Relaxed structures: I41/amd Sn(100) on C2/m CoGe(100)

4 cells of Sn(100) on 4 of CoGe(100), with [001] along [011]; the film is strained by +1.1% and −4.2% in the plane and +1.3% along its normal. The learned potential PET-MAD placed the film on the substrate, for up to three pairs of terminations. DFT then relaxed up to 6 Å on each side of the interface, with the rest of the substrate held and the rest of the film rigid, and the same atoms of each slab alone.

The interface (Co48Ge48Sn32), relaxed in r2SCAN+rVV10:
128
Lattice="3.704 4.8611 0 -11.112 4.8611 0 0 0 40.32" pbc="T T F"
Ge -3.707 3.121 6.961
Ge -0.003 3.121 6.961
Ge -7.411 7.982 6.961
Ge -3.707 7.982 6.961
Co -9.264 4.34 7.612
Co -5.56 4.34 7.612
Co -1.856 4.34 7.612
Co 1.848 4.34 7.612
Co -1.856 1.952 7.672
Co -9.264 6.813 7.672
Co -5.56 6.813 7.672
Co -1.856 6.813 7.672
Ge -0.003 0.685 8.319
Ge -7.411 5.546 8.319
Ge -3.707 5.546 8.319
Ge -0.003 5.546 8.319
Ge -5.557 3.181 9.699
Ge -1.853 3.181 9.699
Ge 1.851 3.181 9.699
Ge -5.557 8.042 9.699
Co -9.26 5.598 9.848
Co -5.556 5.598 9.848
Co -1.852 5.598 9.848
Co 1.852 5.598 9.848
Co -7.409 4.12 11.021
Co -3.705 4.12 11.021
Co -0.001 4.12 11.021
Co -7.409 8.981 11.021
Ge -3.705 1.685 11.165
Ge -0.001 1.685 11.165
Ge -7.409 6.546 11.165
Ge -3.705 6.546 11.165
Ge -9.26 4.174 12.461
Ge -5.556 4.174 12.461
Ge -1.852 4.174 12.461
Ge 1.852 4.174 12.461
Co 0 0.509 13.257
Co -3.704 2.94 13.257
Co 0 2.94 13.257
Co -7.408 5.37 13.257
Co -3.704 5.37 13.257
Co 0 5.37 13.257
Co -7.408 7.801 13.257
Co -3.704 7.801 13.257
Ge -1.852 1.706 14.054
Ge -9.26 6.567 14.054
Ge -5.556 6.567 14.054
Ge -1.852 6.567 14.054
Ge -7.408 4.174 15.352
Ge -3.704 4.174 15.352
Ge 0 4.174 15.352
Ge -7.408 9.035 15.352
Co -3.704 1.733 15.495
Co 0 1.733 15.495
Co -7.408 6.595 15.495
Co -3.704 6.594 15.495
Co -9.26 5.107 16.716
Co -5.556 5.107 16.716
Co -1.852 5.107 16.716
Co 1.852 5.107 16.716
Ge -5.556 2.667 16.86
Ge -1.852 2.667 16.86
Ge 1.852 2.667 16.86
Ge -5.556 7.528 16.86
Ge -7.406 5.137 18.147
Ge -3.705 5.133 18.146
Ge -0.003 5.131 18.148
Ge -0.001 0.272 18.151
Co -1.854 1.462 18.954
Co -5.553 3.912 18.973
Co -1.853 3.906 18.976
Co 1.846 3.906 18.97
Co -9.256 6.323 18.958
Co -5.556 6.329 18.96
Co -1.859 6.322 18.953
Co -5.555 8.771 18.968
Ge -3.708 2.66 19.648
Ge -3.704 7.537 19.648
Ge -0.002 2.657 19.666
Ge -7.405 7.536 19.659
Ge -9.245 5.2 21.078
Ge -5.547 5.217 21.071
Ge -1.87 5.191 21.073
Ge 1.834 5.19 21.068
Co -5.566 2.672 21.188
Co -1.872 2.671 21.21
Co 1.863 2.675 21.201
Co -5.539 7.565 21.213
Ge -3.735 3.647 22.246
Ge -7.376 3.668 22.273
Ge -0.006 3.652 22.26
Ge -7.407 8.538 22.269
Co -0.013 1.182 22.46
Co -3.7 6.044 22.543
Co -0.037 6.007 22.489
Co -7.361 6.066 22.522
Sn -1.893 2.229 24.06
Sn -9.273 6.978 24.076
Sn -1.83 6.907 24.213
Sn -5.513 7.206 24.195
Sn -3.867 4.654 24.815
Sn -7.179 4.773 24.816
Sn 0.152 4.643 24.904
Sn 3.598 4.747 24.875
Sn -9.802 6.319 27.257
Sn -5.382 2.381 27.458
Sn -5.579 7.011 27.476
Sn -0.898 3.404 27.647
Sn 0.975 5.915 27.604
Sn -7.446 4.542 27.729
Sn -3.512 4.876 27.713
Sn -7.992 8.699 27.803
Sn -2.168 1.803 30.573
Sn -4.193 4.001 30.568
Sn -0.316 4.234 30.573
Sn -10.675 5.216 30.568
Sn -6.798 5.449 30.573
Sn -2.341 6.431 30.568
Sn -8.823 7.646 30.568
Sn -4.946 7.879 30.573
Sn -5.397 2.432 33.407
Sn -0.993 3.34 33.404
Sn -7.475 4.556 33.404
Sn -3.545 4.862 33.407
Sn 0.859 5.771 33.404
Sn -10.027 6.078 33.407
Sn -5.623 6.986 33.404
Sn -8.175 8.508 33.407

The strained slab of I41/amd Sn(100) alone (Sn32), relaxed in r2SCAN+rVV10:
32
Lattice="3.704 4.8611 0 -11.112 4.8611 0 0 0 22.4" pbc="T T F"
Sn -2.032 1.974 6.91
Sn -4.26 3.909 6.893
Sn -0.18 4.405 6.911
Sn -10.744 5.122 6.892
Sn -6.663 5.621 6.91
Sn -2.41 6.338 6.891
Sn -8.893 7.552 6.894
Sn -4.811 8.052 6.913
Sn -5.346 2.489 9.691
Sn -0.969 3.365 9.7
Sn -7.45 4.58 9.702
Sn -3.494 4.922 9.695
Sn 0.884 5.794 9.701
Sn -9.974 6.136 9.691
Sn -5.598 7.01 9.703
Sn -8.121 8.566 9.693
Sn -2.145 1.826 12.676
Sn -4.17 4.024 12.67
Sn -0.293 4.257 12.676
Sn -10.652 5.239 12.67
Sn -6.775 5.472 12.676
Sn -2.318 6.455 12.67
Sn -8.8 7.67 12.67
Sn -4.923 7.903 12.676
Sn -5.374 2.455 15.509
Sn -0.97 3.364 15.506
Sn -7.452 4.579 15.506
Sn -3.522 4.886 15.509
Sn 0.881 5.794 15.506
Sn -10.004 6.101 15.509
Sn -5.6 7.009 15.506
Sn -8.152 8.532 15.509

The interface (Co48Ge48Sn32), relaxed in r2SCAN+rVV10:
128
Lattice="3.704 4.8611 0 -11.112 4.8611 0 0 0 40.32" pbc="T T F"
Ge -5.559 3.108 6.779
Ge -1.855 3.108 6.779
Ge 1.848 3.108 6.779
Ge -5.559 7.969 6.779
Co -9.264 5.565 7.059
Co -5.56 5.565 7.059
Co -1.856 5.565 7.059
Co 1.848 5.565 7.059
Co -7.413 4.099 8
Co -3.709 4.099 8
Co -0.005 4.099 8
Co -7.413 8.96 8
Ge -3.708 1.676 8.157
Ge -0.004 1.676 8.157
Ge -7.412 6.537 8.157
Ge -3.708 6.537 8.157
Ge -9.263 4.182 9.463
Ge -5.559 4.182 9.463
Ge -1.855 4.182 9.463
Ge 1.849 4.182 9.463
Co -0.002 0.507 10.251
Co -3.706 2.938 10.26
Co -0.002 2.938 10.26
Co -7.41 5.368 10.251
Co -3.706 5.368 10.251
Co -0.002 5.368 10.251
Co -7.41 7.799 10.26
Co -3.706 7.8 10.26
Ge -1.854 1.703 11.038
Ge -9.262 6.564 11.038
Ge -5.558 6.564 11.038
Ge -1.854 6.564 11.038
Ge -7.408 4.174 12.342
Ge -3.704 4.174 12.342
Ge 0 4.174 12.342
Ge -7.408 9.035 12.342
Co -3.704 1.733 12.486
Co 0 1.733 12.486
Co -7.408 6.595 12.486
Co -3.704 6.594 12.486
Co -9.26 5.107 13.707
Co -5.556 5.107 13.707
Co -1.852 5.107 13.707
Co 1.852 5.107 13.707
Ge -5.556 2.667 13.85
Ge -1.852 2.667 13.85
Ge 1.852 2.667 13.85
Ge -5.556 7.528 13.85
Ge 0 0.273 15.148
Ge -7.408 5.134 15.148
Ge -3.704 5.134 15.148
Ge 0 5.134 15.148
Co -1.852 1.47 15.945
Co -5.556 3.9 15.945
Co -1.852 3.901 15.945
Co 1.852 3.9 15.945
Co -9.26 6.331 15.945
Co -5.556 6.331 15.945
Co -1.852 6.331 15.945
Co -5.556 8.762 15.945
Ge -3.704 2.667 16.741
Ge 0 2.667 16.741
Ge -7.408 7.528 16.741
Ge -3.704 7.528 16.741
Ge -5.574 5.141 18.039
Ge -1.852 5.139 18.028
Ge 1.865 5.14 18.037
Ge -9.27 5.151 18.044
Co -5.557 2.695 18.192
Co -1.845 2.714 18.171
Co 1.848 2.701 18.18
Co -5.565 7.582 18.174
Co -3.751 6.107 19.337
Co 0.035 6.093 19.345
Co -0.012 1.218 19.403
Co -7.405 6.101 19.399
Ge -3.692 3.646 19.539
Ge -0.003 3.63 19.537
Ge -7.423 3.662 19.542
Ge -7.41 8.502 19.563
Ge -1.858 6.175 20.743
Ge -1.863 1.266 20.886
Ge -9.264 6.136 20.875
Ge -5.561 6.131 20.891
Co 0.001 0.009 21.64
Co -7.426 4.877 21.618
Co -3.676 4.889 21.557
Co -0.038 4.875 21.559
Co -3.692 7.324 21.644
Co -3.739 2.442 21.667
Co 0 2.449 21.682
Co -7.411 7.322 21.71
Ge -5.54 3.718 22.413
Ge -1.879 3.684 22.38
Ge 1.817 3.727 22.402
Ge -5.535 8.52 22.451
Sn -0.056 1.29 23.94
Sn -0.331 5.919 23.892
Sn -7.427 6.069 23.94
Sn -3.334 6.174 23.871
Sn -2.276 3.081 25.114
Sn -5.246 4.375 25.135
Sn 1.967 3.54 25.234
Sn -5.818 8.858 25.235
Sn 0.625 2.459 27.784
Sn -5.951 3.55 27.849
Sn -1.835 4.112 27.848
Sn -8.433 5.193 27.806
Sn -4.071 6.047 27.763
Sn -3.712 1.629 27.855
Sn 2.514 4.955 27.89
Sn -6.615 7.551 27.88
Sn -0.553 0.897 30.777
Sn -2.578 3.095 30.772
Sn 1.299 3.328 30.777
Sn -9.06 4.31 30.772
Sn -5.183 4.543 30.777
Sn -0.726 5.526 30.772
Sn -7.208 6.741 30.772
Sn -3.331 6.974 30.777
Sn 0.622 2.435 33.608
Sn -5.86 3.65 33.608
Sn -1.93 3.957 33.611
Sn 2.474 4.865 33.608
Sn -8.412 5.172 33.611
Sn -4.008 6.08 33.608
Sn -0.078 6.387 33.611
Sn -6.56 7.603 33.611
